Relaxed point defects in Cu2HgGeTe4 (I-42m)

Each is one defect in a periodic cell, named by the atoms that it adds and removes. Nearby atoms may have rearranged, and its site needn't be the most stable one. Unless it was free, the lattice is the bulk crystal's, which may come from another functional.

One Te vacancy (Cu12Ge6Hg6Te23), relaxed in r2SCAN+rVV10:
47
Lattice="-9.2289 3.0763 -5.954 -3.0763 -9.2289 5.954 12.3052 24.6103 0" pbc="T T T"
Te -1.586 13.895 -4.539
Te 1.511 23.201 -4.289
Te 4.732 26.09 -4.313
Te -4.665 10.875 -4.223
Cu -5.88 3.001 -3.21
Cu -0.054 15.313 -3.066
Cu -2.965 12.377 -3.021
Cu 3.088 18.453 -2.962
Cu -9.19 0.053 -2.92
Cu -3.035 6.282 -2.878
Te -7.676 -1.58 -1.658
Te -4.487 1.601 -1.636
Te -1.596 4.537 -1.648
Te -1.578 10.728 -1.639
Te 1.61 13.952 -1.632
Te 4.55 16.836 -1.631
Te 1.662 20.113 -1.647
Te -4.606 7.661 -1.44
Ge -9.155 -3.037 -0.035
Ge -3.093 3.14 0.033
Hg -0.005 6.214 -0.025
Ge -3.075 9.222 -0.048
Ge 3.318 9.4 -0.024
Ge 3.145 15.336 0.043
Hg 6.243 18.441 -0.034
Hg 0.012 18.458 -0.025
Ge 9.27 21.571 0.02
Hg -6.14 0.049 0.087
Hg 0.059 12.262 0.074
Te 4.683 13.773 1.411
Te -7.641 -4.429 1.62
Te -1.579 1.65 1.641
Te 1.745 4.637 1.608
Te -4.462 -1.569 1.699
Te -1.627 7.795 1.651
Te 1.696 10.66 1.686
Te 7.812 16.819 1.658
Cu -0.057 3.338 2.751
Cu 3.169 12.372 2.917
Cu 6.097 15.312 2.88
Cu 9.265 18.481 2.957
Cu -2.983 0.033 3.053
Cu 3.195 6.134 3.113
Hg 1.668 1.662 3.951
Te 4.76 10.89 4.301
Te 7.621 13.766 4.276
Te -1.338 -1.373 4.409
